Relaxed surfaces of La (P4132)

Miller indices refer to the conventional cell with roughly a = 8.9 Å. A slab's termination, or an adsorbate's site, needn't be the most stable one. Unless it was free, the lattice is the bulk crystal's, which may come from another functional.

A (320) slab (La100, net moment 6.5 μB), relaxed in r2SCAN+rVV10 with the first 38 atoms held:
100
Lattice="8.9874 0 0 0 32.4045 0 0 0 27.9104" pbc="T T F"
La 2.595 2.997 11.752
La 6.393 11.098 11.752
La 5.617 14.86 11.945
La 3.816 25.233 11.898
La 0.348 23.97 12.204
La 5.172 0.188 12.392
La 1.569 6.667 12.403
La 2.925 12.146 12.521
La 7.864 20.705 12.612
La 3.37 21.67 12.805
La 7.419 30.229 12.897
La 6.062 3.304 13.015
La 0.678 9.783 13.026
La 4.841 18.406 13.213
La 8.309 17.143 13.52
La 1.123 27.516 13.473
La 7.088 6.974 13.666
La 1.899 31.277 13.666
La 8.64 13.42 13.836
La 4.146 9.014 14.074
La 2.595 15.46 14.245
La 6.393 23.562 14.245
La 3.816 5.291 14.39
La 5.617 27.323 14.437
La 0.348 4.028 14.697
La 5.172 12.651 14.884
La 1.569 19.13 14.896
La 2.925 24.609 15.013
La 7.864 0.764 15.105
La 3.37 1.729 15.298
La 7.419 10.288 15.39
La 6.062 15.767 15.507
La 0.678 22.246 15.519
La 4.841 30.869 15.706
La 1.123 7.574 15.966
La 8.309 29.606 16.013
La 1.899 11.336 16.159
La 7.088 19.437 16.159
La 7.161 5.903 7.949
La 1.116 16.432 8.254
La 5.989 10.237 8.387
La 5.071 25.982 8.535
La 1.498 3.526 8.561
La 1.501 7.129 8.733
La 8.233 23.75 8.669
La 3.466 28.698 8.767
La 3.669 13.07 8.969
La 7.238 13.858 8.963
La 6.627 30.243 9.209
La 0.055 20.555 9.252
La 5.473 2.578 9.423
La 2.636 22.929 9.452
La 4.405 16.418 9.558
La 0.449 11.142 9.664
La 1.257 26.483 9.702
La 5.229 20.155 9.813
La 3.396 32.173 9.794
La 7.617 17.433 10.255
La 4.588 5.758 10.525
La 7.511 8.185 10.608
La 3.519 9.245 10.728
La 6.021 23.225 10.677
La 0.841 30.047 10.757
La 8.152 4.738 10.871
La 8.493 0.933 11.001
La 1.309 14.81 11.11
La 2.137 18.461 11.11
La 7.134 26.934 11.183
La 4.07 28.999 11.716
La 8.563 25.84 16.194
La 2.641 27.904 16.727
La 6.631 3.973 16.801
La 5.802 7.624 16.8
La 3.999 21.501 16.91
La 3.658 17.696 17.04
La 8.013 13.189 17.182
La 5.334 24.792 17.153
La 1.528 31.613 17.233
La 3.017 14.249 17.303
La 0.094 16.676 17.386
La 3.123 5.001 17.656
La 0.735 2.278 18.097
La 7.89 22.666 18.116
La 4.943 11.291 18.246
La 5.751 28.356 18.208
La 8.899 6.016 18.352
La 0.979 19.855 18.487
La 7.13 31.909 18.458
La 4.549 1.879 18.658
La 2.133 24.595 18.701
La 2.744 8.576 18.947
La 8.163 9.364 18.942
La 7.959 26.141 19.143
La 5.995 15.304 19.177
La 3.739 31.088 19.241
La 5.991 18.908 19.349
La 0.577 28.856 19.375
La 1.495 12.197 19.523
La 5.609 6.002 19.657
La 2.668 16.531 19.961

A (100) slab (La40, net moment 6.2 μB), relaxed in r2SCAN+rVV10 with the first 20 atoms held:
40
Lattice="8.9874 0 0 0 8.9874 0 0 0 32.9194" pbc="T T F"
La 7.864 6.393 12.314
La 0.678 0.678 12.644
La 1.899 4.146 13.089
La 7.419 2.925 13.535
La 4.146 1.123 13.865
La 4.841 5.617 14.561
La 1.569 7.419 14.891
La 7.088 8.64 15.336
La 8.309 5.172 15.782
La 1.123 1.899 16.112
La 5.617 2.595 16.807
La 3.816 8.309 17.138
La 2.595 4.841 17.583
La 6.062 6.062 18.028
La 0.348 7.864 18.359
La 8.64 3.37 19.054
La 2.925 1.569 19.385
La 6.393 0.348 19.83
La 5.172 3.816 20.275
La 3.37 7.088 20.606
La 3.751 8.225 8.051
La 6.034 2.169 8.357
La 2.656 4.858 8.583
La 6.2 5.935 9.042
La 0.327 7.851 9.369
La 2.756 1.571 10.026
La 8.746 3.58 10.223
La 6.139 0.176 11.05
La 5.008 3.744 11.316
La 3.306 7.035 11.414
La 7.8 6.446 21.505
La 0.514 0.75 21.603
La 1.645 4.318 21.869
La 4.252 0.913 22.696
La 7.25 2.922 22.893
La 4.821 5.631 23.551
La 1.706 7.546 23.877
La 7.149 8.623 24.336
La 1.541 2.324 24.563
La 8.244 5.256 24.868
